Relaxed structures from a DFT study of interstitial Na at the intrinsic stacking fault on (111) in Ge (Fd-3m)

They can include metastable forms, forms that only their symmetry keeps from distorting, and reference structures, such as a clean host or a free molecule. Many lattices were held, and may come from another functional. Learned potentials proposed many of the starting structures, and made any amorphous part.

A periodic cell with the fault and a point defect at one site (192 Ge and 1 Na atoms, charge +1), relaxed in r2SCAN:
193
Lattice="12.0491 -6.9566 0 0 13.9131 0 0 0 26.2725" pbc="T T T"
Ge 6.024 -3.478 2.438
Ge 10.041 -3.479 2.438
Ge 4.016 0 2.441
Ge 8.032 -0.001 2.439
Ge 2.009 3.477 2.441
Ge 6.023 3.477 2.441
Ge 10.04 3.477 2.438
Ge 0 6.955 2.438
Ge 4.016 6.956 2.439
Ge 8.032 6.955 2.438
Ge 2.008 10.435 2.438
Ge -0.001 13.912 2.439
Ge 8.033 -4.638 3.249
Ge 0 9.275 3.249
Ge 2.008 -1.16 3.255
Ge 6.024 -1.159 3.256
Ge 10.042 -1.16 3.254
Ge 0.001 2.318 3.255
Ge 4.017 2.318 3.259
Ge 8.032 2.318 3.256
Ge 2.009 5.796 3.255
Ge 6.024 5.796 3.256
Ge 10.04 5.796 3.254
Ge 4.016 9.276 3.254
Ge 8.032 -4.638 5.705
Ge 2.008 -1.16 5.714
Ge 6.024 -1.16 5.715
Ge 10.042 -1.16 5.712
Ge -0.001 2.319 5.714
Ge 4.016 2.319 5.718
Ge 8.033 2.319 5.715
Ge 2.008 5.797 5.714
Ge 6.024 5.797 5.715
Ge 10.04 5.797 5.712
Ge 0 9.275 5.705
Ge 4.016 9.277 5.712
Ge 10.038 -5.796 6.524
Ge 4.016 -2.318 6.53
Ge 8.034 -2.321 6.524
Ge 2.008 1.159 6.532
Ge 6.026 1.159 6.532
Ge 10.044 1.16 6.523
Ge 0.001 4.638 6.53
Ge 4.017 4.639 6.532
Ge 8.033 4.638 6.53
Ge 2.007 8.118 6.524
Ge 6.027 8.119 6.524
Ge -0.001 11.592 6.524
Ge 8.033 -2.326 8.978
Ge 12.046 -2.318 8.987
Ge 2.006 1.159 8.99
Ge 6.024 1.159 8.99
Ge 10.046 1.161 8.978
Ge 4.015 4.639 8.99
Ge 8.033 4.639 8.987
Ge 12.046 4.631 8.979
Ge 2.001 8.121 8.978
Ge 6.028 8.121 8.978
Ge 10.032 8.118 8.979
Ge 4.015 11.593 8.987
Ge 6.025 -3.476 9.807
Ge 10.041 -3.48 9.807
Ge 4.016 -0.001 9.808
Ge 8.041 -0.005 9.784
Ge 2.006 3.48 9.808
Ge 6.025 3.48 9.807
Ge 10.039 3.477 9.807
Ge 0.001 6.957 9.807
Ge 4.015 6.968 9.784
Ge 8.029 6.958 9.808
Ge 12.039 6.952 9.784
Ge 2.006 10.437 9.807
Ge 6.028 -3.47 12.283
Ge 10.045 -3.484 12.283
Ge 4.017 -0.015 12.285
Ge 8.101 -0.038 12.253
Ge 1.994 3.489 12.285
Ge 6.039 3.488 12.284
Ge 10.037 3.473 12.283
Ge 11.983 6.92 12.254
Ge 0.008 6.958 12.283
Ge 4.016 7.037 12.253
Ge 8.025 6.958 12.283
Ge 2.004 10.443 12.283
Ge 8.039 -2.334 13.121
Ge 12.039 -2.313 13.121
Ge 1.917 1.108 13.086
Ge 6.117 1.106 13.085
Ge 10.058 1.162 13.121
Ge 8.04 4.643 13.121
Ge 12.04 4.623 13.121
Ge 4.015 4.747 13.085
Ge 1.997 8.132 13.121
Ge 6.034 8.132 13.121
Ge 10.022 8.118 13.121
Ge 4.015 11.585 13.121
Na 4.023 2.324 14.347
Ge 8.04 -2.334 15.596
Ge 12.04 -2.314 15.595
Ge 1.92 1.11 15.632
Ge 6.114 1.108 15.633
Ge 10.058 1.161 15.596
Ge 8.04 4.643 15.595
Ge 12.04 4.623 15.596
Ge 4.015 4.743 15.633
Ge 1.997 8.131 15.596
Ge 6.034 8.132 15.596
Ge 10.022 8.118 15.596
Ge 4.015 11.586 15.595
Ge 6.027 -3.47 16.429
Ge 10.045 -3.483 16.429
Ge 4.017 -0.015 16.428
Ge 1.994 3.488 16.428
Ge 6.038 3.487 16.429
Ge 10.036 3.474 16.429
Ge 0.007 6.956 16.429
Ge 8.025 6.957 16.429
Ge 2.005 10.442 16.429
Ge 8.1 -0.038 16.46
Ge 11.984 6.92 16.458
Ge 4.016 7.035 16.46
Ge 6.024 -3.479 18.886
Ge 10.038 -3.48 18.886
Ge 4.015 0.001 18.887
Ge 8.04 -0.006 18.91
Ge 12.048 0.001 18.886
Ge 2.007 3.477 18.887
Ge 6.021 3.477 18.887
Ge 10.04 3.476 18.886
Ge 4.014 6.966 18.91
Ge 8.03 6.957 18.886
Ge 12.038 6.951 18.909
Ge 2.004 10.434 18.886
Ge 8.031 -4.638 19.705
Ge 12.046 -4.637 19.704
Ge 6.023 -1.162 19.705
Ge 10.049 -1.165 19.713
Ge 4.015 2.318 19.703
Ge 8.033 2.32 19.704
Ge 12.048 2.318 19.705
Ge 2.004 5.797 19.704
Ge 6.025 5.798 19.704
Ge 10.03 5.791 19.713
Ge 4.015 9.286 19.713
Ge 2.007 12.751 19.704
Ge 6.023 -1.16 22.164
Ge 10.043 -1.163 22.17
Ge -0.001 2.318 22.164
Ge 4.015 2.318 22.163
Ge 8.031 2.318 22.164
Ge 12.047 2.318 22.163
Ge 2.007 5.795 22.164
Ge 6.023 5.795 22.164
Ge 10.036 5.794 22.169
Ge 4.015 9.279 22.17
Ge 8.031 9.274 22.163
Ge 2.007 12.753 22.164
Ge 4.015 -2.317 22.983
Ge 8.032 -2.32 22.98
Ge 2.007 1.158 22.979
Ge 6.023 1.158 22.979
Ge 10.04 1.158 22.979
Ge 0.002 4.635 22.983
Ge 4.015 4.637 22.979
Ge 8.029 4.635 22.983
Ge 12.048 4.636 22.979
Ge 2.007 8.115 22.979
Ge 6.023 8.115 22.979
Ge 10.04 8.115 22.979
Ge 4.015 -2.318 25.44
Ge 8.032 -2.32 25.438
Ge 2.007 1.158 25.438
Ge 6.023 1.158 25.438
Ge 10.04 1.158 25.438
Ge 0.001 4.635 25.44
Ge 4.015 4.636 25.438
Ge 8.03 4.635 25.44
Ge 2.007 8.115 25.438
Ge 6.023 8.115 25.438
Ge 10.04 8.114 25.438
Ge -0.001 11.593 25.438
Ge 6.024 -3.479 26.253
Ge 10.041 -3.48 26.253
Ge 0 -0.001 26.253
Ge 4.016 0 26.255
Ge 8.032 -0.001 26.254
Ge 2.009 3.476 26.255
Ge 6.023 3.477 26.255
Ge 10.04 3.477 26.253
Ge 0 6.955 26.253
Ge 4.016 6.956 26.254
Ge 8.032 6.955 26.253
Ge 2.008 10.434 26.253

A periodic cell with the fault and a point defect at one site (192 Ge and 1 Na atoms, charge +1), relaxed in r2SCAN:
193
Lattice="12.0491 -6.9566 0 0 13.9131 0 0 0 26.2725" pbc="T T T"
Ge 6.029 -3.481 2.435
Ge 10.046 -3.482 2.435
Ge 0.005 -0.003 2.435
Ge 4.018 -0.002 2.43
Ge 8.037 -0.003 2.435
Ge 2.013 3.475 2.435
Ge 6.03 3.475 2.435
Ge 10.046 3.474 2.435
Ge 0.005 6.95 2.431
Ge 4.021 6.953 2.435
Ge 8.04 6.955 2.43
Ge 2.013 10.431 2.435
Ge 6.026 -1.16 3.245
Ge 6.034 5.796 3.245
Ge 0.005 9.267 3.245
Ge 8.038 -4.641 3.25
Ge 2.013 -1.162 3.25
Ge 10.047 -1.163 3.251
Ge 0.005 2.316 3.251
Ge 4.021 2.315 3.25
Ge 8.038 2.316 3.251
Ge 2.013 5.793 3.25
Ge 10.046 5.794 3.25
Ge 4.022 9.272 3.251
Ge 2.016 -1.165 5.709
Ge 6.02 -1.158 5.701
Ge 10.046 -1.161 5.71
Ge 0.005 2.315 5.711
Ge 4.023 2.313 5.71
Ge 8.038 2.315 5.709
Ge 2.013 5.795 5.71
Ge 6.038 5.798 5.701
Ge 10.043 5.792 5.709
Ge 0.005 9.26 5.701
Ge 4.021 9.271 5.709
Ge 8.036 9.27 5.71
Ge 10.047 -5.801 6.526
Ge 8.03 -2.318 6.504
Ge 2.013 1.156 6.526
Ge 6.031 1.157 6.528
Ge 10.045 1.156 6.529
Ge 0.005 4.633 6.527
Ge 4.03 4.638 6.504
Ge 8.039 4.632 6.528
Ge 2.016 8.112 6.528
Ge 6.029 8.113 6.528
Ge 0.005 11.58 6.504
Ge 4.021 11.589 6.528
Ge 7.969 -2.284 8.955
Ge 2.026 1.146 8.985
Ge 10.042 1.148 8.985
Ge 6.024 1.161 8.985
Ge 0.003 4.649 8.985
Ge 8.043 4.634 8.985
Ge 4.086 4.671 8.955
Ge 2.015 8.105 8.985
Ge 6.032 8.117 8.985
Ge 10.03 8.103 8.985
Ge 0.003 11.511 8.954
Ge 4.012 11.591 8.985
Ge 9.954 -3.43 9.781
Ge 4.029 -0.009 9.819
Ge 8.029 0.012 9.819
Ge 2.102 3.526 9.781
Ge 6.046 3.473 9.819
Ge 10.035 3.459 9.819
Ge 8.029 6.948 9.82
Ge 0.005 6.962 9.82
Ge 4.028 6.968 9.819
Ge 2.022 10.416 9.819
Ge 6.011 10.429 9.819
Ge 0.005 13.803 9.78
Na 0.003 2.309 11.055
Ge 9.954 -3.429 12.328
Ge 4.029 -0.008 12.293
Ge 8.03 0.013 12.294
Ge 2.103 3.527 12.327
Ge 6.046 3.474 12.294
Ge 10.035 3.46 12.294
Ge 8.029 6.949 12.293
Ge 0.005 6.963 12.294
Ge 4.029 6.969 12.294
Ge 2.023 10.417 12.294
Ge 6.011 10.43 12.294
Ge 0.005 13.802 12.328
Ge 2.025 1.147 13.129
Ge 10.041 1.149 13.132
Ge 6.024 1.162 13.131
Ge 0.003 4.65 13.129
Ge 8.043 4.634 13.131
Ge 2.016 8.105 13.131
Ge 6.032 8.118 13.132
Ge 10.031 8.104 13.129
Ge 4.012 11.591 13.131
Ge 7.969 -2.284 13.161
Ge 4.086 4.672 13.16
Ge 0.003 11.512 13.161
Ge 8.028 -2.316 15.63
Ge 2.014 1.155 15.606
Ge 6.028 1.158 15.607
Ge 10.044 1.155 15.607
Ge 0.004 4.636 15.606
Ge 4.03 4.64 15.63
Ge 8.04 4.634 15.607
Ge 2.014 8.111 15.607
Ge 6.03 8.115 15.607
Ge 10.045 8.112 15.606
Ge 0.005 11.58 15.63
Ge 4.019 11.591 15.607
Ge 10.045 -3.48 16.424
Ge 0.005 -0.003 16.424
Ge 4.023 -0.003 16.427
Ge 8.036 0.005 16.436
Ge 2.014 3.476 16.424
Ge 6.037 3.474 16.436
Ge 10.041 3.471 16.436
Ge 0.005 6.955 16.427
Ge 4.024 6.961 16.436
Ge 8.037 6.953 16.426
Ge 2.019 10.427 16.436
Ge 6.023 10.431 16.436
Ge 10.044 -3.481 18.882
Ge 4.02 -0.003 18.884
Ge 8.036 0 18.891
Ge 2.013 3.476 18.882
Ge 6.031 3.475 18.89
Ge 10.043 3.473 18.89
Ge 0.004 6.953 18.884
Ge 4.021 6.956 18.89
Ge 8.037 6.954 18.884
Ge 2.014 10.43 18.891
Ge 6.026 10.431 18.891
Ge 0.004 13.909 18.882
Ge 8.037 -4.64 19.7
Ge 2.013 -1.162 19.7
Ge 6.028 -1.161 19.702
Ge 10.045 -1.162 19.7
Ge 0.004 2.316 19.696
Ge 4.021 2.316 19.7
Ge 8.037 2.316 19.709
Ge 2.013 5.795 19.7
Ge 6.03 5.795 19.702
Ge 10.045 5.794 19.7
Ge 0.004 9.272 19.702
Ge 4.021 9.273 19.709
Ge 8.037 -4.64 22.159
Ge 2.012 -1.162 22.159
Ge 6.028 -1.162 22.16
Ge 10.045 -1.163 22.159
Ge 0.004 2.316 22.155
Ge 4.02 2.317 22.159
Ge 8.037 2.316 22.165
Ge 2.012 5.794 22.159
Ge 6.029 5.795 22.16
Ge 10.045 5.795 22.159
Ge 0.004 9.272 22.16
Ge 4.02 9.273 22.165
Ge 10.046 -5.799 22.973
Ge 4.02 -2.32 22.976
Ge 8.037 -2.321 22.975
Ge 2.012 1.158 22.973
Ge 6.028 1.157 22.976
Ge 10.046 1.156 22.976
Ge 0.005 4.634 22.973
Ge 4.021 4.636 22.975
Ge 8.038 4.636 22.976
Ge 2.012 8.113 22.976
Ge 6.03 8.114 22.976
Ge 0.005 11.592 22.975
Ge 10.046 -5.799 25.431
Ge 4.02 -2.321 25.434
Ge 8.037 -2.322 25.433
Ge 2.011 1.157 25.431
Ge 6.028 1.157 25.434
Ge 10.045 1.156 25.434
Ge 0.004 4.633 25.431
Ge 4.021 4.635 25.433
Ge 8.038 4.635 25.434
Ge 2.012 8.113 25.434
Ge 6.029 8.113 25.434
Ge 0.004 11.591 25.433
Ge 6.03 -3.481 26.249
Ge 10.046 -3.481 26.249
Ge 0.005 -0.002 26.248
Ge 4.019 -0.002 26.246
Ge 8.037 -0.003 26.249
Ge 2.013 3.476 26.249
Ge 6.03 3.476 26.249
Ge 10.046 3.476 26.249
Ge 0.005 6.952 26.247
Ge 4.021 6.954 26.249
Ge 8.039 6.955 26.246
Ge 2.013 10.432 26.249

A periodic cell with the fault and a point defect at one site (192 Ge and 1 Na atoms, charge +1), relaxed in r2SCAN:
193
Lattice="12.0491 -6.9566 0 0 13.9131 0 0 0 26.2725" pbc="T T T"
Na 2.001 1.155 1.62
Ge 10.024 -3.469 2.436
Ge 8.056 0.004 2.434
Ge 12.032 0.019 2.433
Ge 6.04 3.487 2.436
Ge 10.031 3.454 2.433
Ge 4.031 6.976 2.434
Ge 8.007 6.96 2.433
Ge 2.007 10.417 2.436
Ge 6.033 10.411 2.433
Ge 4.136 -0.069 2.489
Ge 2.007 3.617 2.49
Ge 11.926 6.886 2.491
Ge 12.013 -4.617 3.294
Ge 6.116 -1.213 3.305
Ge 10.049 -1.158 3.271
Ge 4.05 2.339 3.293
Ge 8.03 2.311 3.271
Ge 12.044 2.326 3.271
Ge 9.947 5.743 3.305
Ge 6.015 5.799 3.27
Ge 2.007 5.904 3.305
Ge 4.021 9.283 3.271
Ge 8.035 9.267 3.271
Ge 2.008 12.713 3.294
Ge 12.044 -4.635 5.748
Ge 10.04 -1.158 5.729
Ge 4.019 2.321 5.747
Ge 8.034 2.317 5.729
Ge 12.046 2.317 5.729
Ge 6.024 5.799 5.729
Ge 4.017 9.274 5.73
Ge 8.029 9.274 5.729
Ge 2.007 12.749 5.748
Ge 6.033 -1.165 5.757
Ge 2.007 5.808 5.757
Ge 10.03 5.791 5.757
Ge 2.008 1.16 6.55
Ge 10.041 1.159 6.549
Ge 6.024 8.116 6.549
Ge 8.043 -2.325 6.559
Ge 12.045 -2.313 6.555
Ge 6.03 1.16 6.554
Ge 4.02 4.643 6.554
Ge 8.022 4.631 6.559
Ge 12.046 4.632 6.555
Ge 2.008 8.128 6.559
Ge 10.034 8.117 6.554
Ge 4.019 11.589 6.554
Ge 8.035 -2.322 9.012
Ge 12.047 -2.318 9.01
Ge 2.006 1.159 9.006
Ge 6.024 1.157 9.009
Ge 10.039 1.159 9.005
Ge 4.014 4.639 9.009
Ge 8.026 4.634 9.013
Ge 12.045 4.636 9.01
Ge 2.006 8.12 9.012
Ge 6.022 8.115 9.005
Ge 10.037 8.114 9.009
Ge 4.016 11.593 9.01
Ge 12.048 -6.957 9.825
Ge 6.025 -3.48 9.826
Ge 10.042 -3.48 9.83
Ge 4.016 0 9.825
Ge 8.034 -0.001 9.826
Ge 12.048 0.002 9.827
Ge 2.007 3.479 9.825
Ge 6.02 3.476 9.83
Ge 10.038 3.477 9.826
Ge 4.015 6.958 9.826
Ge 8.03 6.955 9.826
Ge 2.007 10.438 9.83
Ge 6.024 -3.479 12.3
Ge 10.041 -3.479 12.303
Ge 0 0 12.3
Ge 4.016 0 12.299
Ge 8.033 0 12.3
Ge 2.008 3.478 12.299
Ge 6.023 3.478 12.303
Ge 10.04 3.478 12.3
Ge -0.001 6.957 12.3
Ge 4.016 6.957 12.3
Ge 8.032 6.957 12.3
Ge 2.008 10.436 12.303
Ge 4.016 -2.319 13.122
Ge 8.031 -2.319 13.121
Ge 2.007 1.159 13.122
Ge 6.023 1.158 13.122
Ge 10.039 1.159 13.123
Ge -0.001 4.638 13.122
Ge 4.014 4.638 13.122
Ge 8.032 4.638 13.121
Ge 12.047 4.637 13.122
Ge 2.007 8.115 13.121
Ge 6.023 8.115 13.123
Ge 10.039 8.115 13.122
Ge 10.04 -5.797 15.596
Ge 4.016 -2.319 15.596
Ge 8.03 -2.317 15.594
Ge 2.008 1.16 15.596
Ge 6.025 1.16 15.596
Ge 10.041 1.16 15.597
Ge -0.001 4.638 15.596
Ge 4.016 4.639 15.596
Ge 8.035 4.639 15.595
Ge 2.008 8.114 15.595
Ge 6.024 8.116 15.597
Ge -0.001 11.594 15.596
Ge 6.025 -3.477 16.415
Ge 10.039 -3.476 16.41
Ge 0 0.001 16.413
Ge 4.017 0.001 16.414
Ge 8.033 0.001 16.415
Ge 2.009 3.48 16.413
Ge 6.027 3.481 16.41
Ge 10.042 3.479 16.415
Ge 0 6.957 16.415
Ge 4.017 6.957 16.415
Ge 8.033 6.958 16.415
Ge 2.009 10.433 16.41
Ge 6.023 -3.478 18.87
Ge 10.034 -3.474 18.864
Ge 4.018 -0.001 18.868
Ge 8.031 0.002 18.87
Ge 12.048 -0.001 18.87
Ge 2.008 3.481 18.868
Ge 6.03 3.483 18.864
Ge 10.042 3.479 18.87
Ge 4.017 6.956 18.87
Ge 8.033 6.958 18.87
Ge 12.047 6.956 18.868
Ge 2.008 10.428 18.864
Ge 8.031 -4.636 19.685
Ge 12.043 -4.633 19.671
Ge 6.025 -1.159 19.686
Ge 10.039 -1.158 19.685
Ge 4.022 2.323 19.671
Ge 8.034 2.32 19.685
Ge 2.008 5.799 19.686
Ge 6.026 5.799 19.685
Ge 10.04 5.797 19.686
Ge 0 9.274 19.685
Ge 4.016 9.274 19.685
Ge 2.008 12.747 19.671
Ge 8.028 -4.635 22.143
Ge 12.026 -4.624 22.126
Ge 6.027 -1.16 22.144
Ge 10.037 -1.157 22.143
Ge 4.039 2.332 22.127
Ge 8.036 2.322 22.143
Ge 2.008 5.801 22.144
Ge 6.028 5.8 22.144
Ge 10.038 5.796 22.144
Ge -0.001 9.271 22.143
Ge 4.016 9.271 22.143
Ge 2.008 12.728 22.126
Ge 2.008 1.16 22.852
Ge 8.034 -2.319 22.966
Ge 12.047 -2.311 22.96
Ge 6.032 1.159 22.96
Ge 10.041 1.16 22.965
Ge 4.018 4.645 22.96
Ge 8.032 4.638 22.966
Ge 12.044 4.633 22.959
Ge 2.008 8.118 22.966
Ge 6.025 8.117 22.965
Ge 10.034 8.115 22.959
Ge 4.021 11.59 22.96
Ge 2.008 1.16 25.281
Ge 8.033 -2.319 25.424
Ge 12.034 -2.305 25.418
Ge 6.043 1.166 25.418
Ge 10.04 1.159 25.424
Ge 8.031 4.637 25.424
Ge 12.044 4.618 25.418
Ge 4.031 4.652 25.419
Ge 2.008 8.118 25.424
Ge 6.024 8.116 25.424
Ge 10.021 8.123 25.417
Ge 4.02 11.575 25.418
Ge 6.032 -3.482 26.247
Ge 10.039 -3.477 26.249
Ge 4.053 -0.02 26.222
Ge 8.04 -0.004 26.247
Ge 2.008 3.521 26.222
Ge 6.026 3.48 26.249
Ge 10.034 3.474 26.247
Ge 12.011 6.935 26.221
Ge 0 6.966 26.247
Ge 4.016 6.966 26.247
Ge 8.025 6.953 26.247
Ge 2.008 10.434 26.249

A periodic cell with the fault and a point defect at one site (192 Ge and 1 Na atoms, charge +1), relaxed in r2SCAN:
193
Lattice="12.0491 -6.9566 0 0 13.9131 0 0 0 26.2725" pbc="T T T"
Na 4.026 2.323 0.799
Ge 10.033 -3.474 2.439
Ge 8.033 -0.001 2.437
Ge 12.041 0.004 2.44
Ge 10.049 3.482 2.439
Ge 4.016 6.957 2.437
Ge 8.04 6.96 2.439
Ge 12.048 6.955 2.437
Ge 2.008 10.426 2.44
Ge 6.024 10.426 2.44
Ge 4.016 -0.042 2.466
Ge 1.971 3.499 2.466
Ge 6.064 3.501 2.465
Ge 8.033 -4.638 3.263
Ge 12.03 -4.644 3.269
Ge 6.039 -1.173 3.269
Ge 10.039 -1.159 3.263
Ge 8.053 2.313 3.269
Ge 2.003 5.816 3.269
Ge 6.03 5.818 3.269
Ge 10.043 5.797 3.263
Ge 0 9.275 3.263
Ge 4.016 9.273 3.263
Ge 1.994 12.74 3.269
Ge 4.019 2.32 3.406
Ge 8.032 -4.638 5.723
Ge 12.041 -4.636 5.728
Ge 6.026 -1.167 5.728
Ge 10.038 -1.159 5.722
Ge 8.039 2.32 5.728
Ge 2.002 5.803 5.728
Ge 6.029 5.803 5.728
Ge 10.041 5.797 5.722
Ge -0.001 9.275 5.723
Ge 4.015 9.274 5.722
Ge 2.005 12.747 5.728
Ge 4.016 2.32 5.836
Ge 8.036 -2.321 6.544
Ge 12.046 -2.317 6.543
Ge 10.044 1.157 6.544
Ge 8.034 4.639 6.543
Ge 12.045 4.636 6.544
Ge 2.007 8.121 6.544
Ge 6.024 8.121 6.544
Ge 10.036 8.114 6.544
Ge 4.016 11.592 6.543
Ge 1.986 1.147 6.56
Ge 6.047 1.147 6.56
Ge 4.016 4.664 6.56
Ge 8.032 -2.321 9
Ge 12.045 -2.319 8.998
Ge 1.999 1.155 9.012
Ge 6.029 1.155 9.012
Ge 10.04 1.158 9
Ge 4.014 4.645 9.012
Ge 8.032 4.638 8.998
Ge 12.045 4.636 9
Ge 2.006 8.117 9
Ge 6.022 8.117 9
Ge 10.036 8.114 8.999
Ge 4.014 11.592 8.998
Ge 6.023 -3.477 9.818
Ge 10.039 -3.48 9.818
Ge 4.015 -0.002 9.818
Ge 8.037 -0.004 9.824
Ge 2.004 3.479 9.818
Ge 6.024 3.479 9.818
Ge 10.039 3.477 9.818
Ge 0 6.956 9.818
Ge 4.014 6.964 9.824
Ge 8.029 6.956 9.818
Ge 12.041 6.953 9.824
Ge 2.005 10.436 9.818
Ge 6.023 -3.478 12.293
Ge 10.04 -3.479 12.292
Ge 4.015 -0.001 12.292
Ge 8.034 -0.002 12.296
Ge 2.006 3.478 12.292
Ge 6.024 3.478 12.292
Ge 10.039 3.478 12.292
Ge 0 6.956 12.292
Ge 4.015 6.959 12.296
Ge 8.031 6.956 12.293
Ge 12.046 6.955 12.296
Ge 2.007 10.435 12.292
Ge 8.031 -2.321 13.115
Ge 12.047 -2.32 13.115
Ge 2.006 1.159 13.113
Ge 6.023 1.158 13.113
Ge 10.04 1.159 13.115
Ge 4.014 4.637 13.113
Ge 8.031 4.637 13.115
Ge 12.046 4.636 13.115
Ge 2.005 8.117 13.115
Ge 6.023 8.116 13.115
Ge 10.037 8.116 13.115
Ge 4.014 11.593 13.115
Ge 10.04 -5.797 15.588
Ge 4.016 -2.319 15.589
Ge 8.032 -2.319 15.589
Ge 2.009 1.16 15.587
Ge 6.023 1.16 15.587
Ge 10.041 1.16 15.588
Ge -0.001 4.638 15.589
Ge 4.016 4.637 15.586
Ge 8.032 4.638 15.589
Ge 2.007 8.116 15.588
Ge 6.025 8.116 15.589
Ge 0 11.594 15.588
Ge 6.025 -3.478 16.406
Ge 10.041 -3.478 16.407
Ge 0.001 0.001 16.403
Ge 4.017 0 16.406
Ge 8.032 0.001 16.403
Ge 2.008 3.478 16.406
Ge 6.024 3.478 16.406
Ge 10.042 3.479 16.406
Ge 0 6.957 16.406
Ge 4.017 6.956 16.403
Ge 8.033 6.957 16.406
Ge 2.008 10.435 16.406
Ge 10.039 -3.478 18.861
Ge 0.003 0.001 18.857
Ge 4.017 0 18.862
Ge 8.03 0.001 18.857
Ge 12.047 0.001 18.861
Ge 2.008 3.478 18.862
Ge 6.025 3.478 18.861
Ge 10.043 3.479 18.861
Ge 4.016 6.953 18.857
Ge 8.035 6.957 18.861
Ge 2.008 10.432 18.861
Ge 6.024 10.432 18.861
Ge 8.033 -4.638 19.678
Ge 2.009 -1.161 19.673
Ge 6.025 -1.161 19.673
Ge 10.037 -1.157 19.671
Ge 0 2.32 19.673
Ge 4.017 2.319 19.677
Ge 8.035 2.32 19.673
Ge 2.007 5.798 19.674
Ge 6.027 5.798 19.673
Ge 10.047 5.8 19.67
Ge 0.001 9.275 19.678
Ge 4.017 9.27 19.671
Ge 8.033 -4.639 22.136
Ge 12.044 -4.639 22.131
Ge 6.028 -1.165 22.131
Ge 10.031 -1.155 22.127
Ge 4.017 2.319 22.136
Ge 8.04 2.317 22.13
Ge 2.006 5.802 22.131
Ge 6.028 5.802 22.13
Ge 10.053 5.803 22.125
Ge 0 9.275 22.136
Ge 4.016 9.263 22.127
Ge 2.006 12.748 22.131
Ge 12.041 -2.314 22.929
Ge 2.006 1.157 22.939
Ge 6.031 1.157 22.938
Ge 4.018 4.643 22.938
Ge 8.044 4.643 22.927
Ge 4.018 11.583 22.929
Ge 10.041 -5.796 22.956
Ge 8.034 -2.322 22.956
Ge 10.044 1.159 22.956
Ge 2.007 8.117 22.956
Ge 6.027 8.117 22.956
Ge 0.002 11.592 22.956
Ge 10.045 -5.79 25.415
Ge 8.025 -2.321 25.415
Ge 11.959 -2.267 25.382
Ge 1.976 1.139 25.393
Ge 6.062 1.139 25.391
Ge 10.039 1.166 25.415
Ge 4.018 4.678 25.391
Ge 8.128 4.691 25.379
Ge 2.003 8.109 25.415
Ge 6.031 8.109 25.415
Ge 4.018 11.488 25.382
Ge 0.01 11.592 25.415
Ge 4.019 -0.138 26.198
Ge 8.05 -0.01 26.25
Ge 1.891 3.547 26.198
Ge 6.15 3.549 26.195
Ge 10.018 -3.483 26.253
Ge 12.042 0.023 26.253
Ge 10.068 3.474 26.252
Ge 12.035 6.947 26.25
Ge 4.018 6.975 26.25
Ge 8.043 6.98 26.252
Ge 1.995 10.415 26.253
Ge 6.041 10.415 26.253
